Relaxed surfaces of KInMo6S6 (P-6)

Miller indices refer to the conventional cell with roughly a = 8.9 Å, c = 4.4 Å. A slab's termination, or an adsorbate's site, needn't be the most stable one. Unless it was free, the lattice is the bulk crystal's, which may come from another functional.

A (0001) slab with In4Mo12S16 beyond the crystal's formula (8 In, 4 K, 36 Mo and 40 S atoms), relaxed in r2SCAN:
88
Lattice="8.7912 0 0 0 15.2269 0 0 0 28.8304" pbc="T T F"
In 7.019 6.243 7.442
In 5.812 10.924 7.388
S 2.759 0.54 7.735
S 7.376 8.693 7.652
S 7.339 2.102 7.81
S 3.659 5.299 7.778
S 8.023 12.221 7.803
Mo 5.082 1.235 7.916
Mo 3.121 2.953 7.907
Mo 5.595 3.815 7.945
K 0.154 15.069 9.47
Mo 3.54 1.438 9.948
S 1.735 3.148 9.932
Mo 6.097 2.332 9.992
Mo 4.032 4.108 9.987
S 0.633 7.4 10.049
Mo 8.031 11.549 9.987
S 5.505 15.134 9.954
S 6.424 4.804 10.072
Mo 7.516 8.937 10.051
Mo 1.166 9.793 10.099
S 5.743 10.69 10.126
S 1.685 12.172 10.107
In 3.975 12.669 11.871
In 0.284 5.168 11.97
S 2.65 0.383 12.149
S 7.669 12.809 12.136
Mo 5.034 1.148 12.207
S 7.349 2.051 12.211
Mo 3.024 2.849 12.205
Mo 5.5 3.742 12.238
S 3.521 5.283 12.219
S 6.659 7.947 12.189
Mo 0.241 8.603 12.192
S 2.561 9.517 12.188
Mo 0.766 11.24 12.209
Mo 7.019 10.396 12.252
Mo 3.536 1.4 14.415
Mo 6.011 2.303 14.415
S 1.691 3.052 14.415
Mo 3.983 3.994 14.415
S 6.354 4.765 14.415
S 0.703 7.367 14.415
K 4.175 7.635 14.415
Mo 7.553 8.925 14.415
Mo 1.25 9.799 14.415
S 5.735 10.66 14.415
Mo 8.043 11.555 14.415
S 1.659 12.25 14.415
S 5.481 15.1 14.415
K 0.095 15.21 14.415
Mo 5.034 1.148 16.624
S 7.349 2.051 16.62
Mo 3.024 2.849 16.625
Mo 5.5 3.742 16.593
S 3.521 5.283 16.611
S 6.659 7.947 16.641
Mo 0.241 8.603 16.639
S 2.561 9.517 16.643
Mo 7.019 10.396 16.578
Mo 0.766 11.24 16.621
S 2.65 0.383 16.681
S 7.669 12.809 16.695
In 0.284 5.168 16.86
In 3.975 12.669 16.959
Mo 1.166 9.793 18.732
S 5.743 10.69 18.705
S 1.685 12.172 18.724
Mo 6.097 2.332 18.838
Mo 4.032 4.108 18.843
S 6.424 4.804 18.759
S 0.633 7.4 18.781
Mo 7.516 8.937 18.779
Mo 8.031 11.549 18.844
Mo 3.54 1.438 18.882
S 1.735 3.148 18.898
S 5.505 15.134 18.876
K 0.154 15.069 19.36
Mo 5.082 1.235 20.914
Mo 3.121 2.953 20.924
Mo 5.595 3.815 20.885
S 7.339 2.102 21.02
S 8.023 12.221 21.028
S 2.759 0.54 21.095
S 3.659 5.299 21.052
S 7.376 8.693 21.178
In 7.019 6.243 21.388
In 5.812 10.924 21.442

A (10-10) slab with N added as an adsorbate (2 In, 2 K, 12 Mo, 1 N and 12 S atoms), relaxed in RPBE with the first 14 atoms held:
29
Lattice="8.9356 0 0 0 9.2577 0 0 0 21.1138" pbc="T T F"
S 2.234 0.8 6.554
S 6.702 0.8 6.554
In 2.234 4.836 7.136
In 6.702 4.836 7.136
S 0 7.248 7.22
S 4.468 7.248 7.22
Mo 0 0.435 7.811
Mo 4.468 0.435 7.811
Mo 2.234 8.192 8.193
Mo 6.702 8.192 8.193
S 0 2.804 8.611
S 4.468 2.804 8.611
Mo 2.234 1.498 8.941
Mo 6.702 1.498 8.941
S 2.638 6.144 9.594
Mo 4.488 7.756 9.647
Mo 0.005 7.8 9.771
S 6.698 6.45 10.035
Mo 4.451 1.043 10.421
Mo 8.932 1.098 10.417
N 1.532 6.687 10.798
Mo 6.69 8.853 10.81
Mo 2.188 8.812 10.851
S 2.247 2.011 11.404
S 6.677 2.039 11.398
K 0.021 4.597 11.691
K 4.472 4.577 11.667
S 4.473 8.404 12.062
S 8.861 8.604 12.15

A (10-10) slab (2 In, 2 K, 12 Mo and 12 S atoms), relaxed in r2SCAN with the first 10 atoms held:
28
Lattice="4.4235 0 0 0 8.7912 0 0 0 28.5964" pbc="T T F"
Mo 0 0.976 11.66
Mo 2.212 8.27 11.925
S 2.212 1.862 12.69
K 0 4.396 13.029
S 0 7.825 13.203
S 2.212 5.369 15.393
In 2.212 0 15.567
S 0 2.53 15.912
Mo 0 4.919 16.675
Mo 2.212 3.415 16.937
S 2.212 0.997 7.805
In 2.212 4.454 8.332
S 0 6.942 8.293
Mo 0 0.538 9.039
Mo 2.212 7.83 9.308
S 0 2.843 9.975
Mo 2.212 1.498 10.228
Mo 0 7.304 10.74
S 2.212 5.943 10.983
S 0 7.221 17.589
Mo 2.212 5.893 17.847
Mo 0 2.901 18.364
S 2.212 1.556 18.62
Mo 0 5.358 19.28
Mo 2.212 3.869 19.549
S 2.212 6.264 20.311
K 0 8.779 20.42
S 0 3.384 20.799

A (20-21) slab (4 In, 4 K, 24 Mo and 24 S atoms), relaxed in r2SCAN with the first 20 atoms held:
56
Lattice="8.7912 0 0 4.3956 11.6718 0 0 0 28.9869" pbc="T T F"
Mo 5.895 11.544 12.525
S 11.325 8.603 12.551
Mo 0.981 2.48 12.885
Mo 12.211 10.952 13.213
Mo 7.289 1.892 13.568
S 1.865 4.825 13.551
Mo 8.268 4.327 14.129
S 2.835 1.384 14.159
K 8.791 10.059 14.251
S 5.362 9.945 14.382
S 7.818 6.84 14.6
In 4.396 6.727 14.732
S 5.96 3.734 14.819
Mo 0.521 0.783 14.856
S 6.93 0.284 15.436
Mo 1.5 3.225 15.41
Mo 9.772 5.833 15.77
Mo 7.815 2.633 16.098
S 10.657 8.178 16.436
Mo 7.289 5.245 16.454
S 6.194 9.815 7.803
Mo 3.887 9.287 8.457
S 7.799 0.144 8.883
In 8.694 11.115 8.894
S 10.378 8.678 9.076
Mo 5.759 8.246 9.598
Mo 5.387 10.814 9.981
Mo 3.499 7.681 10.261
S 1.85 1.484 10.684
Mo 11.655 10.205 10.684
Mo 8.264 0.965 11.219
S 7.23 9.741 11.291
S 5.374 6.623 11.433
K 8.728 6.81 11.472
S 7.814 3.492 11.721
S 5.954 0.39 11.958
In 4.669 3.58 11.957
Mo 4.919 9.071 11.973
S 2.841 4.714 17.043
Mo 8.266 7.698 16.999
K 4.335 1.657 17.093
S 0.974 1.636 17.257
In 4.848 10.001 17.433
S 7.839 10.158 17.491
S 5.96 7.049 17.669
Mo 9.309 4.15 17.763
S 6.909 3.624 18.306
Mo 10.317 6.585 18.298
Mo 9.699 9.101 18.72
Mo 7.795 5.979 19.001
Mo 7.404 8.551 19.355
S 11.568 8.084 19.901
S 9.785 4.965 20.106
K 4.396 5.415 20.131
Mo 9.27 7.517 20.516
S 6.979 6.976 21.159

A (20-21) slab (6 In, 6 K, 36 Mo and 36 S atoms), relaxed in r2SCAN with the first 20 atoms held:
84
Lattice="8.7912 0 0 4.3956 11.6718 0 0 0 34.7577" pbc="T T F"
S 6.93 0.284 15.436
Mo 1.5 3.225 15.41
Mo 9.772 5.833 15.77
Mo 7.815 2.633 16.098
S 10.657 8.178 16.436
Mo 7.289 5.245 16.454
S 2.835 4.737 17.044
Mo 8.268 7.68 17.014
K 4.396 1.74 17.136
S 0.966 1.626 17.268
S 7.818 10.193 17.485
In 4.396 10.08 17.617
Mo 9.312 4.136 17.742
S 5.96 7.086 17.704
S 6.93 3.637 18.322
Mo 10.291 6.577 18.296
Mo 9.772 9.186 18.655
Mo 7.815 5.986 18.983
Mo 7.289 8.597 19.339
S 10.657 11.531 19.321
S 6.163 9.801 7.796
Mo 3.864 9.27 8.465
In 8.675 11.066 8.842
S 7.766 0.135 8.892
S 10.361 8.655 9.099
Mo 5.749 8.243 9.609
Mo 5.361 10.806 9.968
Mo 3.491 7.67 10.282
S 1.832 1.49 10.667
Mo 11.641 10.188 10.689
Mo 8.245 0.972 11.225
S 7.224 9.753 11.276
S 5.37 6.619 11.44
K 8.718 6.811 11.464
S 7.803 3.493 11.736
S 5.94 0.387 11.966
In 4.465 3.165 11.994
Mo 4.922 9.072 11.973
Mo 5.881 11.546 12.509
S 11.335 8.619 12.602
Mo 0.969 2.482 12.877
Mo 12.211 10.946 13.215
S 1.852 4.836 13.54
Mo 7.289 1.89 13.576
S 2.839 1.4 14.148
Mo 8.262 4.316 14.12
K 8.79 10.081 14.25
In 4.482 6.763 14.412
S 5.374 9.954 14.391
S 7.816 6.84 14.604
S 5.952 3.728 14.82
Mo 0.52 0.792 14.856
S 11.627 8.083 19.919
Mo 8.272 11.028 19.893
K 4.402 5.082 20.021
S 9.753 4.987 20.163
S 3.432 1.868 20.334
In 8.719 1.699 20.646
Mo 9.311 7.506 20.64
S 5.966 10.435 20.586
S 6.933 6.992 21.209
Mo 10.29 9.931 21.176
Mo 5.383 0.882 21.531
Mo 7.816 9.348 21.867
S 6.274 3.193 22.133
Mo 2.906 0.3 22.22
Mo 3.882 2.759 22.744
S 11.647 11.429 22.799
K 4.347 8.391 22.862
S 9.768 8.347 23.026
In 9.272 5.057 23.228
S 3.465 5.221 23.224
S 1.58 2.111 23.426
Mo 9.318 10.869 23.521
Mo 5.939 1.647 24.047
S 6.923 10.359 24.077
Mo 5.331 4.163 24.442
Mo 3.421 1.05 24.762
Mo 3.034 3.623 25.093
S 7.199 3.154 25.628
S 5.411 0.032 25.858
K 8.815 0.49 25.902
Mo 4.905 2.593 26.255
S 2.615 2.063 26.911

A (11-20) slab (3 In, 3 K, 18 Mo and 18 S atoms), relaxed in r2SCAN with the first 20 atoms held:
42
Lattice="4.4235 0 0 0 15.2269 0 0 0 30.0172" pbc="T T F"
Mo 0 12.95 12.111
S 0 4.556 12.176
S 0 10.497 12.477
S 2.212 7.274 13.145
S 2.212 13.202 13.446
Mo 2.212 4.81 13.505
S 2.212 2.364 14.034
Mo 0 6.244 14.031
Mo 0 3.646 14.483
K 0 0 15.007
In 2.212 10.151 15.007
Mo 2.212 6.509 15.528
Mo 2.212 3.908 15.988
S 0 7.787 15.973
Mo 0 5.337 16.507
S 0 12.17 16.571
S 0 2.883 16.872
S 2.212 14.888 17.541
S 2.212 5.588 17.842
Mo 2.212 12.423 17.901
S 0 12.215 7.8
S 2.212 14.912 8.779
Mo 2.212 12.437 9.087
S 2.212 9.98 9.628
Mo 0 13.871 9.621
Mo 0 11.282 10.072
In 2.212 2.117 10.69
K 0 7.792 10.756
Mo 2.212 14.112 11.132
S 0 0.201 11.598
Mo 2.212 11.522 11.579
S 2.212 9.96 18.367
Mo 0 13.836 18.459
Mo 0 11.247 18.865
In 2.212 2.055 19.212
K 0 7.752 19.259
Mo 2.212 14.066 19.968
S 0 0.129 20.421
Mo 2.212 11.469 20.373
Mo 0 12.888 20.936
S 0 10.417 21.204
S 2.212 13.099 22.221

A (10-11) slab (3 In, 3 K, 18 Mo and 18 S atoms), relaxed in r2SCAN with the first 18 atoms held:
42
Lattice="8.7912 0 0 4.3956 8.8052 0 0 0 27.3277" pbc="T T F"
Mo 4.916 4.288 11.514
S 6.261 8.534 11.605
S 2.534 3.627 11.898
Mo 12.663 7.875 11.988
S 10.356 7.088 12.445
Mo 5.895 6.413 12.837
In 4.396 1.139 13.344
S 7.818 1.289 13.256
Mo 3.42 5.629 13.293
K 8.791 4.444 13.981
Mo 5.377 8.76 14.032
S 5.362 4.294 14.068
Mo 11.685 7.98 14.485
S 7.23 7.306 14.876
Mo 4.916 6.51 15.339
S 1.865 1.951 15.43
S 11.325 5.849 15.723
Mo 8.268 1.292 15.813
S 6.186 6.354 7.811
Mo 3.886 5.611 8.248
S 10.38 4.838 8.645
Mo 5.764 4.278 8.997
In 8.753 7.25 9.291
Mo 3.516 3.513 9.439
S 12.199 7.899 9.489
S 5.385 2.16 10.21
Mo 5.384 6.574 10.197
K 8.714 2.261 10.27
Mo 11.653 5.771 10.662
S 7.232 5.129 11.071
S 5.963 0.468 16.24
Mo 5.924 8.62 16.663
In 4.915 3.468 17.061
S 7.855 3.467 17.086
Mo 12.191 7.819 17.125
S 5.373 6.486 17.842
Mo 9.705 2.051 17.903
K 8.752 6.717 17.966
Mo 7.405 1.33 18.316
S 2.78 0.677 18.669
Mo 4.868 8.787 19.08
S 11.361 8.048 19.482

A (12-30) slab (4 In, 4 K, 24 Mo and 24 S atoms), relaxed in r2SCAN with the first 26 atoms held:
56
Lattice="4.4235 0 0 0 23.2594 0 0 0 29.5617" pbc="T T F"
Mo 0 7.608 12.161
In 2.212 11.63 12.381
S 0 19.798 12.708
S 2.212 3.799 12.897
Mo 0 5.143 13.096
S 2.212 22.637 13.149
S 0 13.907 13.535
Mo 2.212 8.152 13.58
S 0 9.491 13.776
S 2.212 16.76 13.974
K 0 1.661 14.299
Mo 2.212 5.684 14.524
Mo 0 7.185 14.763
Mo 2.212 14.408 14.793
Mo 0 15.915 15.038
In 2.212 19.937 15.258
S 0 4.845 15.586
S 2.212 12.106 15.774
S 2.212 7.685 16.026
Mo 0 13.45 15.973
S 0 22.214 16.413
Mo 2.212 16.459 16.458
S 0 17.798 16.653
S 2.212 1.807 16.852
K 0 9.968 17.177
Mo 2.212 13.991 17.401
S 0 20.613 7.788
S 2.212 0.183 8.249
Mo 2.212 21.073 9.01
Mo 0 22.581 9.267
In 2.212 3.016 9.7
S 2.212 18.754 10.001
Mo 0 20.122 10.192
S 0 5.613 10.675
Mo 2.212 23.1 10.705
S 0 1.214 10.92
S 2.212 8.482 11.133
K 0 16.878 11.523
Mo 2.212 20.637 11.629
Mo 2.212 6.109 11.912
Mo 0 22.139 11.886
Mo 0 15.485 17.637
Mo 2.212 22.688 17.674
Mo 0 0.931 17.954
In 2.212 4.467 17.988
S 0 13.117 18.428
S 2.212 20.362 18.597
Mo 0 21.722 18.841
S 2.212 15.995 18.901
Mo 2.212 1.44 19.39
S 0 2.79 19.597
K 0 18.371 19.894
Mo 2.212 22.225 20.281
Mo 0 0.466 20.564
S 0 21.347 21.294
S 2.212 0.916 21.787

A (12-30) slab (6 In, 6 K, 36 Mo and 36 S atoms), relaxed in r2SCAN with the first 26 atoms held:
84
Lattice="4.4235 0 0 0 23.2594 0 0 0 35.3169" pbc="T T F"
Mo 0 15.915 15.038
In 2.212 19.937 15.258
S 0 4.845 15.586
S 2.212 12.106 15.774
S 2.212 7.685 16.026
Mo 0 13.45 15.973
S 0 22.214 16.413
Mo 2.212 16.459 16.458
S 0 17.798 16.653
S 2.212 1.807 16.852
K 0 9.968 17.177
Mo 2.212 13.991 17.401
Mo 0 15.492 17.641
Mo 2.212 22.715 17.67
Mo 0 0.963 17.916
In 2.212 4.984 18.136
S 0 13.152 18.463
S 2.212 20.413 18.652
S 2.212 15.992 18.904
Mo 0 21.757 18.851
Mo 2.212 1.506 19.336
S 0 7.262 19.29
S 0 2.845 19.531
S 2.212 10.114 19.729
K 0 18.275 20.054
Mo 2.212 22.298 20.279
S 0 20.583 7.912
S 2.212 0.151 8.384
Mo 2.212 21.041 9.135
Mo 0 22.547 9.395
In 2.212 3.01 9.806
S 2.212 18.724 10.113
Mo 0 20.086 10.315
S 0 5.636 10.661
Mo 2.212 23.064 10.838
S 0 1.176 11.042
S 2.212 8.488 11.131
K 0 16.777 11.541
Mo 2.212 20.597 11.751
Mo 2.212 6.128 11.902
Mo 0 22.098 12.013
Mo 0 7.632 12.147
In 2.212 11.37 12.709
S 0 19.76 12.83
S 2.212 3.811 12.865
Mo 0 5.163 13.082
S 2.212 22.584 13.294
S 0 13.928 13.515
Mo 2.212 8.147 13.588
S 0 9.512 13.796
S 2.212 16.753 13.968
K 0 1.667 14.299
Mo 2.212 5.687 14.515
Mo 0 7.183 14.767
Mo 2.212 14.412 14.792
Mo 0 0.539 20.519
Mo 2.212 7.762 20.547
Mo 0 9.267 20.795
In 2.212 13.314 21.12
S 0 21.457 21.343
S 2.212 5.453 21.527
Mo 0 6.809 21.728
S 2.212 1.053 21.789
S 0 15.626 22.106
Mo 2.212 9.805 22.218
S 0 11.142 22.406
S 2.212 18.477 22.637
K 0 3.413 22.74
Mo 2.212 7.337 23.165
Mo 0 8.832 23.398
Mo 2.212 16.08 23.397
Mo 0 17.573 23.706
In 2.212 21.118 23.788
S 0 6.469 24.187
S 2.212 13.734 24.275
Mo 0 15.089 24.541
S 2.212 9.349 24.665
Mo 2.212 18.056 25.153
S 0 19.403 25.379
K 0 11.696 25.601
Mo 2.212 15.567 25.992
Mo 0 17.059 26.305
S 0 14.67 26.986
S 2.212 17.484 27.538
